Relaxed surfaces of TmNi2Be2Ru (Cmmm)

Miller indices refer to the conventional cell with roughly a = 4.8 Å, b = 9.1 Å, c = 3.2 Å. A slab's termination, or an adsorbate's site, needn't be the most stable one. Unless it was free, the lattice is the bulk crystal's, which may come from another functional.

A (110) slab (8 Be, 8 Ni, 4 Ru and 4 Tm atoms), relaxed in LDA with the first 12 atoms held:
24
Lattice="3.283 0 0 0 5.1445 0 0 0 30.9157" pbc="T T F"
Ni 1.642 1.92 11.9
Tm 0 4.492 11.9
Be 0 1.87 13.286
Ru 1.642 0.471 14.026
Ni 1.642 3.043 14.026
Be 0 4.216 14.765
Tm 0 1.594 16.151
Ni 1.642 4.166 16.151
Be 0 4.116 17.537
Ni 1.642 0.145 18.276
Ru 1.642 2.717 18.276
Be 0 1.318 19.015
Ni 1.642 4.855 7.647
Tm 0 2.128 7.86
Be 0 4.741 9.018
Ru 1.642 3.334 9.729
Ni 1.642 0.761 9.78
Be 0 1.957 10.564
Ni 1.642 1.208 20.409
Tm 0 3.888 20.39
Be 0 1.307 21.954
Ni 1.642 2.609 22.292
Ru 1.642 5.081 22.561
Be 0 3.676 23.176

A (010) slab (6 Be, 6 Ni, 3 Ru and 3 Tm atoms), relaxed in LDA with the first 6 atoms held:
18
Lattice="3.283 0 0 0 4.8074 0 0 0 27.3629" pbc="T T F"
Ru 1.642 0 12.198
Tm 0 2.404 12.198
Be 0 0 13.781
Ni 1.642 1.202 14.473
Ni 1.642 3.606 14.473
Be 0 2.404 15.164
Ru 1.642 2.404 7.677
Tm 0 0 7.852
Be 0 2.404 9.202
Ni 1.642 1.207 9.933
Ni 1.642 3.601 9.933
Be 0 0 10.644
Tm 0 0 16.72
Ru 1.642 2.404 16.748
Be 0 2.404 18.43
Ni 1.642 1.143 18.899
Ni 1.642 3.664 18.899
Be 0 0 19.63

A (201) slab (24 Be, 24 Ni, 12 Ru and 12 Tm atoms), relaxed in LDA:
72
Lattice="8.1378 0 0 0 9.0968 0 0 0 26.9367" pbc="T T F"
Ru 0.047 0 7.852
Be 5.542 3.162 8.449
Be 5.542 5.935 8.449
Be 1.477 1.514 8.495
Be 1.477 7.582 8.495
Tm 5.3 0 8.796
Ni 7.507 2.135 8.783
Tm 1.08 4.548 8.787
Ni 7.507 6.962 8.783
Ni 3.576 2.355 8.857
Ni 3.576 6.742 8.857
Ru 2.69 0 9.614
Ru 6.741 4.548 9.632
Ni 5.784 2.297 10.434
Ni 5.784 6.8 10.434
Tm 8.102 0 10.528
Ni 1.779 2.302 10.458
Tm 3.996 4.548 10.51
Ni 1.779 6.794 10.458
Be 7.845 2.926 10.734
Be 7.845 6.171 10.734
Be 3.776 1.588 10.784
Be 3.776 7.509 10.784
Ru 5.23 0 11.525
Ru 1.158 4.548 11.503
Be 6.637 1.617 12.306
Be 2.583 2.96 12.347
Be 2.583 6.137 12.347
Be 6.637 7.479 12.306
Tm 2.398 0 12.63
Ni 0.548 2.273 12.575
Ni 4.614 2.288 12.598
Tm 6.473 4.548 12.626
Ni 0.548 6.824 12.575
Ni 4.614 6.809 12.598
Ru 7.829 0 13.445
Ru 3.804 4.548 13.492
Tm 5.161 0 14.311
Ni 7.02 2.261 14.339
Tm 1.098 4.548 14.307
Ni 7.02 6.836 14.339
Ni 2.948 2.275 14.362
Ni 2.948 6.822 14.362
Be 0.913 1.588 14.59
Be 4.997 2.931 14.63
Be 4.997 6.166 14.63
Be 0.913 7.508 14.59
Ru 2.337 0 15.434
Ru 6.403 4.548 15.411
Be 3.789 1.623 16.202
Be 7.858 2.961 16.153
Be 7.858 6.136 16.153
Be 3.789 7.474 16.202
Tm 7.638 0 16.427
Tm 3.532 4.548 16.408
Ni 1.717 2.246 16.478
Ni 5.85 2.252 16.503
Ni 5.85 6.845 16.503
Ni 1.717 6.851 16.478
Ru 4.893 0 17.304
Ru 0.806 4.548 17.323
Tm 2.416 0 18.149
Ni 8.057 2.193 18.079
Tm 6.333 4.548 18.141
Ni 8.057 6.903 18.079
Ni 4.127 2.413 18.154
Ni 4.127 6.684 18.154
Be 2.019 3.034 18.441
Be 2.019 6.063 18.441
Be 6.091 1.387 18.488
Be 6.091 7.71 18.488
Ru 3.449 4.548 19.085

A (131) slab (24 Be, 24 Ni, 12 Ru and 12 Tm atoms), relaxed in LDA:
72
Lattice="5.8215 0 0 -0.2671 12.2027 0 0 0 27.4266" pbc="T T F"
Ni 0.184 0.516 7.898
Be 5.483 10.714 8.52
Be 4 0.262 8.562
Be 5.559 4.685 8.559
Be 3.835 6.398 8.629
Ru 4.887 2.411 8.804
Tm 2.069 2.631 8.801
Ni 1.693 5.497 8.842
Ru 4.786 8.432 8.843
Tm 1.969 8.726 8.841
Ni 1.665 11.586 8.799
Ni 3.803 4.581 9.657
Ni 3.729 10.648 9.695
Ru 3.077 0.691 10.62
Ni 0.126 3.804 10.553
Ni 0.015 9.882 10.578
Tm 0.136 0.626 10.655
Tm -0.009 6.738 10.69
Ru 2.914 6.795 10.665
Be 4.076 2.754 10.83
Be 2.004 4.747 10.757
Be 3.958 8.826 10.835
Be 1.891 10.849 10.751
Ni 2.062 2.838 11.658
Ni 1.951 8.954 11.681
Be 0.08 2.889 12.541
Be -0.03 8.969 12.564
Be 2.078 0.944 12.657
Ni 3.991 1.87 12.748
Be 1.93 7.068 12.696
Ru 0.902 11.056 12.75
Tm 3.856 11.096 12.736
Ru 1.042 4.957 12.757
Tm 3.981 5.006 12.751
Ni 3.864 7.972 12.776
Ni 0.204 1.026 13.688
Ni 0.063 7.116 13.738
Ni 2.224 0.17 14.65
Be 4.159 1.074 14.731
Tm 2.108 3.135 14.676
Ru 5.047 3.185 14.67
Ni 2.097 6.272 14.679
Tm 1.965 9.248 14.69
Ru 4.92 9.289 14.677
Be 4.01 7.198 14.769
Be 0.187 5.253 14.886
Be 0.03 11.375 14.863
Ni 3.87 11.39 15.745
Ni 4.026 5.304 15.769
Be 2.013 5.388 16.596
Be 1.863 11.519 16.592
Tm 0.276 1.404 16.737
Be 4.085 3.394 16.669
Be 3.931 9.495 16.676
Ru 3.175 1.347 16.761
Tm 0.131 7.516 16.771
Ru 3.012 7.451 16.807
Ni -0.015 10.462 16.849
Ni 0.141 4.337 16.874
Ni 2.093 9.697 17.732
Ni 2.286 3.561 17.769
Ni 4.396 2.645 18.585
Tm 4.019 5.511 18.626
Ru 1.202 5.731 18.623
Ni 4.156 8.758 18.628
Tm 3.853 11.619 18.585
Ru 1.035 11.913 18.583
Be 2.254 1.744 18.798
Be 0.53 3.456 18.868
Be 2.088 7.88 18.864
Be 0.338 9.63 18.907
Ni 0.083 7.626 19.528

A (221) slab (24 Be, 24 Ni, 12 Ru and 12 Tm atoms), relaxed in LDA:
72
Lattice="8.1378 0 0 -2.84 9.8893 0 0 0 26.0042" pbc="T T F"
Tm 5.079 9.695 7.918
Be 1.529 8.445 8.13
Be 2.639 3.498 8.343
Ru 5.505 0.449 8.65
Ni 0.73 2.722 8.566
Ru 3.932 5.317 8.625
Ni 4.598 2.707 8.683
Be 5.557 6.911 8.707
Ni -0.505 7.972 8.736
Ni 3.466 7.702 8.754
Be 6.697 2.352 8.888
Tm 2.739 0.705 9.447
Tm 1.159 5.7 9.492
Be 5.543 4.299 9.731
Ni -2.338 8.49 10.216
Ni 1.729 8.509 10.233
Ru -0.042 1.128 10.279
Be 3.744 9.249 10.256
Ni -0.654 3.622 10.411
Ni 3.375 3.733 10.403
Ru -1.401 6.122 10.407
Be 1.398 2.951 10.492
Be -0.293 8.028 10.799
Tm 3.955 6.42 11.182
Tm 5.269 1.605 11.286
Be -1.511 9.849 11.709
Ni 5.824 4.365 11.987
Be -0.261 5.046 12.025
Ru 2.571 1.881 12.093
Ni 1.764 4.342 12.081
Ru 1.145 6.836 12.111
Be 2.559 8.628 12.221
Ni 0.544 9.354 12.203
Ni 4.599 9.359 12.182
Be 3.786 3.781 12.5
Tm -0.116 2.244 12.901
Tm -1.686 7.265 13.103
Be 2.549 5.728 13.505
Ni 1.737 0.15 13.823
Ni 5.792 0.155 13.801
Be 3.776 0.881 13.783
Ru 5.191 2.673 13.894
Ni 4.572 5.167 13.923
Ru 3.764 7.628 13.911
Be 6.597 4.463 13.98
Ni 0.512 5.144 14.017
Be 5.006 9.55 14.295
Tm 1.067 7.904 14.719
Tm 2.38 3.089 14.822
Be 6.628 1.48 15.205
Be 4.938 6.558 15.512
Ru -0.401 3.387 15.597
Ni 2.96 5.776 15.601
Ni -1.148 5.887 15.593
Be 2.592 0.26 15.748
Ru -1.76 8.381 15.725
Ni 0.536 1.019 15.788
Ni 4.607 1 15.771
Be 0.792 5.21 16.273
Tm 5.177 3.809 16.512
Tm 3.597 8.804 16.557
Be -0.361 7.157 17.116
Ni 2.87 1.807 17.25
Ni 6.84 1.537 17.268
Be 0.778 2.598 17.297
Ni 1.738 6.802 17.321
Ru 2.404 4.192 17.38
Ni 5.605 6.787 17.438
Ru 0.831 9.06 17.354
Be 3.697 6.011 17.661
Be 4.806 1.064 17.874
Tm -1.583 9.703 18.086

A (001) slab (10 Be, 10 Ni, 5 Ru and 5 Tm atoms), relaxed in LDA with the first 12 atoms held:
30
Lattice="4.8074 0 0 2.4037 4.5484 0 0 0 30.0736" pbc="T T F"
Ru 2.404 0 12.575
Ni 1.202 2.274 12.575
Ni 3.606 2.274 12.575
Tm 0 0 14.216
Be 2.404 1.582 14.216
Be 4.807 2.966 14.216
Ru 2.404 0 15.858
Ni 1.202 2.274 15.858
Ni 3.606 2.274 15.858
Tm 0 0 17.499
Be 2.404 1.582 17.499
Be 4.807 2.966 17.499
Be 2.404 1.617 7.656
Be 4.807 2.932 7.656
Tm 0 0 7.847
Ru 2.404 0 9.236
Ni 1.202 2.274 9.243
Ni 3.606 2.274 9.243
Be 2.404 1.595 10.909
Be 4.807 2.953 10.909
Tm 0 0 10.985
Ru 2.404 0 19.146
Ni 1.202 2.274 19.101
Ni 3.606 2.274 19.101
Be 2.404 1.643 20.766
Be 4.807 2.905 20.766
Tm 0 0 20.922
Ru 2.404 0 22.225
Ni 1.202 2.274 22.383
Ni 3.606 2.274 22.383

A (100) slab (10 Be, 10 Ni, 5 Ru and 5 Tm atoms), relaxed in LDA:
30
Lattice="3.283 0 0 0 9.0968 0 0 0 27.3186" pbc="T T F"
Ni 1.642 2.476 7.799
Be 0 1.562 8.821
Ru 1.642 0.033 8.854
Be 0 7.598 8.875
Tm 0 4.421 9.032
Ni 1.642 6.838 9.987
Ni 1.642 2.214 10.101
Ru 1.642 4.535 11.237
Be 0 6.147 11.214
Be 0 2.925 11.318
Tm 0 9.075 11.254
Ni 1.642 2.278 12.486
Ni 1.642 6.782 12.455
Be 0 1.552 13.659
Tm 0 4.554 13.659
Be 0 7.501 13.659
Ru 1.642 9.075 13.659
Ni 1.642 2.278 14.832
Ni 1.642 6.782 14.864
Be 0 2.925 16
Ru 1.642 4.535 16.082
Be 0 6.147 16.104
Tm 0 9.075 16.065
Ni 1.642 2.214 17.218
Ni 1.642 6.838 17.332
Tm 0 4.421 18.286
Be 0 7.598 18.443
Ru 1.642 0.033 18.465
Be 0 1.562 18.498
Ni 1.642 2.476 19.519

A (111) slab (10 Be, 10 Ni, 5 Ru and 5 Tm atoms), relaxed in LDA with the first 11 atoms held:
30
Lattice="5.1445 0 0 2.2462 5.3707 0 0 0 27.4439" pbc="T T F"
Ni 2.572 3.01 11.547
Be 2.522 5.111 11.999
Ni 1.449 1.328 12.846
Ru 4.021 1.328 12.846
Tm 5.145 4.014 12.846
Be 2.622 2.917 13.694
Ni 2.572 5.017 14.146
Be 5.42 1.747 14.597
Tm 2.898 0.65 15.445
Ni 1.449 3.335 15.445
Ru 4.021 3.335 15.445
Ni 3.762 2.561 7.739
Ru 1.178 2.711 7.791
Tm 2.224 5.262 7.811
Be 4.837 4.183 8.513
Ni 2.497 0.94 8.854
Be 2.572 3.032 9.438
Ru 6.266 4.682 10.239
Tm 5.16 2.003 10.263
Ni 3.701 4.683 10.258
Be 2.628 0.932 11.044
Be 2.612 4.949 16.271
Ni 5.493 1.682 16.842
Be 5.446 3.788 17.118
Ru 4.04 5.318 17.993
Ni 6.585 5.346 18.047
Tm 2.886 2.717 18.058
Be 5.587 1.33 19.091
Ni 5.439 3.478 19.118
Be 3.085 0.26 19.666

A (021) slab (20 Be, 20 Ni, 10 Ru and 10 Tm atoms), relaxed in LDA:
60
Lattice="6.1028 0 0 2.3158 8.8376 0 0 0 28.6101" pbc="T T F"
Ru 2.298 6.205 7.925
Be 6.408 5.358 8.099
Be 2.125 0.921 8.199
Ni 4.536 5.875 8.96
Tm 6.753 8.035 9.04
Ni 3.582 8.055 8.957
Ni 6.441 1.523 9.103
Ni 5.534 3.635 9.092
Tm 2.524 3.784 9.057
Be 4.481 1.923 9.788
Be 2.702 6.38 10.023
Ru 2.496 1.058 10.302
Ru 6.704 5.501 10.332
Be 0.458 0.122 10.713
Be 4.626 4.675 10.72
Ni 4.684 0.696 11.575
Ni 3.727 2.91 11.577
Tm 6.746 2.898 11.638
Ni 2.754 5.087 11.693
Tm 4.894 7.326 11.669
Ni 7.905 7.327 11.693
Be 2.833 1.215 12.57
Be 7 5.613 12.581
Ru 0.732 0.323 12.975
Ru 4.951 4.731 12.968
Be 2.918 3.799 13.369
Be 7.054 8.321 13.376
Ni 1.962 2.148 14.305
Tm 5.014 2.148 14.305
Ni 7.151 4.354 14.29
Tm 3.12 6.567 14.305
Ni 6.172 6.567 14.305
Ni 5.193 8.78 14.32
Be 1.007 0.497 15.241
Be 5.29 4.814 15.234
Ru 3.193 3.974 15.635
Ru 7.392 8.403 15.643
Be 1.092 3.082 16.04
Be 5.343 7.521 16.029
Ni 4.438 5.808 16.917
Tm 7.449 5.808 16.941
Ni 3.487 8.048 16.917
Tm 3.281 1.399 16.972
Ni 6.301 1.387 17.033
Ni 5.343 3.601 17.035
Be 3.467 4.175 17.897
Be 7.717 8.46 17.89
Ru 1.428 3.239 18.308
Ru 5.639 7.633 18.278
Be 3.539 6.754 18.588
Be 5.547 2.374 18.822
Ni 4.493 0.662 19.518
Ni 3.587 2.774 19.508
Tm 1.4 0.513 19.554
Tm 5.591 5.099 19.571
Ni 2.658 5.08 19.653
Ni 7.807 7.26 19.65
Be 1.799 3.376 20.411
Be 5.935 7.776 20.511
Ru 3.943 6.929 20.685

A (041) slab (24 Be, 24 Ni, 12 Ru and 12 Tm atoms), relaxed in LDA:
72
Lattice="8.3414 0 0 -2.7707 9.207 0 0 0 26.5169" pbc="T T F"
Tm 0.166 0.043 7.984
Be 4.108 1.239 8.213
Be 2.902 5.883 8.2
Ru 6.263 1.742 8.701
Ni 2.065 1.91 8.712
Ni 1.674 4.178 8.694
Ni 0.924 6.599 8.675
Ru 4.888 6.632 8.686
Ni 0.038 8.738 8.713
Be 0.046 2.785 8.881
Be -1.168 6.935 8.92
Tm 4.596 3.874 9.556
Tm 2.969 8.429 9.552
Be 0.129 5.052 9.905
Be 1.686 0.484 10.212
Ni -0.306 1.179 10.414
Ru 3.795 1.159 10.434
Ni -2.399 8.048 10.449
Ni 7.203 3.405 10.52
Ru 2.368 5.717 10.465
Ni 6.499 5.731 10.53
Be 4.497 6.462 10.819
Be 5.97 1.685 10.861
Tm 1.809 3.075 11.353
Tm 0.401 7.621 11.415
Be 4.598 8.944 11.893
Be 6.014 4.307 12.064
Ru -0.16 4.96 12.248
Ni 4.687 2.666 12.311
Ni 4.003 4.966 12.287
Ni 3.249 7.267 12.327
Ni 5.315 0.329 12.354
Ru 1.178 0.361 12.369
Be 3.33 1.043 12.648
Be 1.985 5.582 12.732
Tm 7.579 2.26 13.264
Tm 6.125 6.884 13.253
Be 3.378 3.562 13.785
Be 2.032 8.102 13.869
Ru 4.185 8.783 14.147
Ni 2.113 1.877 14.19
Ni 1.36 4.179 14.23
Ni 0.676 6.479 14.206
Ni 0.048 8.816 14.163
Ru 5.523 4.184 14.269
Be -0.651 4.838 14.453
Be 0.764 0.201 14.624
Tm 4.962 1.523 15.102
Tm 3.554 6.07 15.164
Be 0.866 2.683 15.698
Be -0.607 7.459 15.656
Ni 7.205 3.413 15.987
Ni 6.501 5.739 15.997
Ni 7.762 1.096 16.068
Ru 2.995 3.427 16.052
Ru 1.568 7.985 16.083
Ni 5.668 7.965 16.103
Be 3.676 8.66 16.305
Be 5.234 4.092 16.612
Tm 2.394 0.715 16.965
Tm 0.766 5.27 16.961
Be 6.531 2.209 17.597
Be 5.316 6.36 17.636
Ni 5.325 0.406 17.803
Ru 0.475 2.512 17.831
Ni 4.438 2.545 17.842
Ni 3.689 4.966 17.823
Ni 3.297 7.234 17.805
Ru -0.901 7.403 17.816
Be 2.46 3.262 18.317
Be 1.255 7.905 18.303
Tm 5.197 9.101 18.533

A (130) slab (10 Be, 10 Ni, 5 Ru and 5 Tm atoms), relaxed in LDA with the first 12 atoms held:
30
Lattice="3.283 0 0 0 8.5258 0 0 0 26.8973" pbc="T T F"
Be 0 2.09 11.441
Ni 1.642 3.476 11.497
Tm 0 7.739 11.497
Be 0 4.862 11.553
Ru 1.642 1.246 12.779
Ni 1.642 5.509 12.779
Be 0 6.156 14.006
Be 0 0.402 14.118
Tm 0 3.279 14.062
Ni 1.642 7.542 14.062
Ni 1.642 1.049 15.344
Ru 1.642 5.312 15.344
Ru 1.642 1.758 7.806
Ni 1.642 5.661 7.807
Be 0 6.569 8.838
Be 0 0.784 8.874
Ni 1.642 7.933 8.923
Tm 0 3.622 8.989
Ni 1.642 1.456 10.2
Ru 1.642 5.707 10.216
Be 0 1.682 16.526
Ni 1.642 3.098 16.596
Tm 0 7.374 16.567
Be 0 4.497 16.658
Ru 1.642 0.907 17.988
Ni 1.642 5.06 17.992
Tm 0 2.933 18.863
Ni 1.642 7.164 18.916
Be 0 5.873 19.089
Be 0 8.493 19.236

A (150) slab (28 Be, 28 Ni, 14 Ru and 14 Tm atoms), relaxed in LDA:
84
Lattice="6.5661 0 0 0 12.8504 0 0 0 27.2111" pbc="T T F"
Ni 1.612 11.318 7.895
Tm 0.046 5.191 8.15
Be 0.003 2.024 8.291
Be 3.271 2.53 8.479
Ni 1.809 0.918 8.63
Ru 1.455 7.535 8.597
Ru 5.113 7.462 8.591
Be 3.362 12.266 8.636
Ni 4.762 1.008 8.746
Be 6.523 12.558 8.68
Ni 1.455 3.125 9.378
Ni 5.116 3.188 9.358
Tm 3.259 9.49 9.449
Tm 6.545 9.647 9.485
Be 3.268 6.624 9.581
Be 3.282 4.078 10.213
Ni 4.958 5.477 10.24
Be 0.003 6.958 10.186
Ru 1.628 11.841 10.194
Ru 4.94 11.83 10.151
Ni 1.609 5.468 10.253
Be 0.003 4.115 10.601
Ni 4.758 7.691 11.041
Tm 3.276 1.235 11.127
Tm 6.562 1.279 11.081
Ni 1.801 7.686 11.052
Be 3.287 11.226 11.636
Be 0 11.401 11.725
Ru 1.716 3.536 11.904
Ru 4.85 3.533 11.893
Ni 1.567 9.94 11.921
Ni 4.999 9.937 11.934
Be 0.001 8.426 12.065
Be 3.28 8.685 12.2
Tm 3.286 5.817 12.739
Ni 4.868 12.189 12.745
Tm 6.562 5.729 12.808
Ni 1.703 12.2 12.754
Be 6.565 2.957 13.305
Be 3.287 3.001 13.456
Ni 1.643 1.598 13.608
Ni 4.926 1.593 13.603
Ru 1.641 8.024 13.61
Ru 4.924 8.018 13.601
Be 0.004 0.19 13.755
Be 3.282 0.234 13.906
Tm 3.279 10.312 14.403
Ni 4.986 3.841 14.458
Ni 1.584 3.852 14.466
Tm 0.003 10.225 14.472
Be 6.563 7.356 15.011
Be 3.284 7.616 15.146
Ni 1.716 6.105 15.277
Ni 4.85 6.102 15.29
Ru 1.567 12.509 15.318
Ru 4.999 12.506 15.307
Be 3.283 4.641 15.486
Be 0.004 4.816 15.576
Tm 3.279 1.912 16.13
Tm 6.559 1.956 16.084
Ni 1.475 8.35 16.17
Ni 5.084 8.356 16.159
Be 3.286 11.926 16.61
Ru 4.911 4.2 17.017
Be 3.286 9.083 17.025
Ni 1.675 10.565 16.971
Ni 4.892 10.574 16.958
Be 6.565 11.964 16.998
Ru 1.657 4.212 17.06
Be 6.551 9.417 17.63
Tm 3.262 6.394 17.726
Ni 4.739 0.065 17.833
Tm 6.542 6.551 17.762
Ni 1.833 0.002 17.853
Ni 1.479 2.183 18.465
Be 3.24 3.483 18.531
Ni 5.092 2.273 18.581
Be 0.079 3.776 18.575
Ru 4.738 8.507 18.614
Ru 1.83 8.58 18.62
Be 6.554 0.661 18.732
Be 3.286 1.167 18.92
Tm 3.329 10.85 19.061
Ni 4.896 4.723 19.316

A (110) slab (32 Be, 32 Ni, 16 Ru and 16 Tm atoms), relaxed in LDA:
96
Lattice="6.1028 0 0 -0.9617 11.07 0 0 0 32.3016" pbc="T T F"
Ni -0.296 9.038 7.736
Ni 1.245 7.107 7.754
Tm 2.375 9.556 7.894
Tm 4.441 6.622 7.992
Be 2.042 5.204 8.87
Be 4.763 10.843 8.852
Be 4.077 2.568 9.151
Be 0.528 8.132 9.406
Ru 3.723 0.388 9.732
Ru 4.43 8.754 9.735
Ru 1.974 3.137 9.758
Ni 3.926 4.654 9.829
Ru 0.152 5.952 9.773
Ni 2.405 7.171 9.802
Ni 0.463 10.2 9.793
Ni 5.88 1.628 9.907
Be -0.209 3.763 10.125
Be 2.341 9.283 10.497
Be 1.736 1.09 10.582
Be 4.305 6.643 10.703
Tm 1.942 5.142 11.831
Tm 4.547 10.689 11.842
Tm 3.824 2.44 11.941
Ni 0.723 2.554 11.862
Ni 5.147 5.055 11.867
Ni 3.27 8.023 11.923
Ni 1.592 10.684 11.898
Tm 0.259 7.963 12.083
Be 1.514 1.009 13.146
Be 4.104 6.47 13.147
Be -0.137 3.795 13.411
Be 2.428 9.351 13.401
Ni 3.388 0.334 14.026
Ru 5.615 1.636 14.008
Ni 1.726 2.954 14.03
Ru 3.855 4.396 14.019
Ni -0.131 5.847 14.033
Ru 2.098 7.167 14.037
Ni 4.292 8.468 14.045
Ru 0.313 9.963 14.025
Be 1.743 4.999 14.661
Be 4.294 10.537 14.655
Be 3.608 2.303 14.874
Be 0.077 7.836 14.902
Tm 1.31 0.849 16.074
Ni 4.438 0.796 16.146
Tm 3.886 6.364 16.08
Ni 5.157 9.242 16.15
Tm 5.714 3.634 16.227
Ni 2.586 3.687 16.155
Ni 0.906 6.311 16.152
Tm 2.177 9.189 16.221
Be 3.417 2.18 17.427
Be -0.117 7.716 17.4
Be 1.769 5.016 17.647
Be 4.32 10.554 17.64
Ru 3.17 0.087 18.283
Ni 5.299 1.529 18.271
Ru 1.41 2.847 18.294
Ni 3.636 4.148 18.275
Ru -0.353 5.59 18.277
Ni 1.77 7.085 18.256
Ru 3.965 8.386 18.265
Ni 0.091 9.706 18.268
Be 1.058 0.687 18.891
Be 3.634 6.202 18.901
Be 5.511 3.474 19.155
Be 1.958 9.082 19.155
Tm -0.3 7.59 20.219
Ni 0.199 1.929 20.439
Tm 3.2 2.043 20.36
Ni 4.47 4.869 20.403
Ni 2.793 7.529 20.379
Ni 0.915 10.498 20.435
Tm 1.515 4.864 20.459
Tm 4.12 10.411 20.471
Be 1.758 8.909 21.599
Be 5.289 3.393 21.72
Be 3.721 6.27 21.805
Be 1.13 0.719 22.177
Ni 1.144 2.855 22.394
Ru 5.05 1.346 22.544
Ni 5.6 5.352 22.508
Ni 3.658 8.382 22.5
Ru -0.192 9.601 22.529
Ni 2.136 10.899 22.472
Ru 3.301 4.095 22.57
Ru 1.633 6.799 22.566
Be -0.568 7.421 22.895
Be 2.947 1.914 23.151
Be 1.3 4.71 23.449
Be 4.021 10.349 23.431
Tm 1.621 8.93 24.309
Tm 3.687 5.997 24.407
Ni 4.818 8.446 24.547
Ni 0.256 6.514 24.565
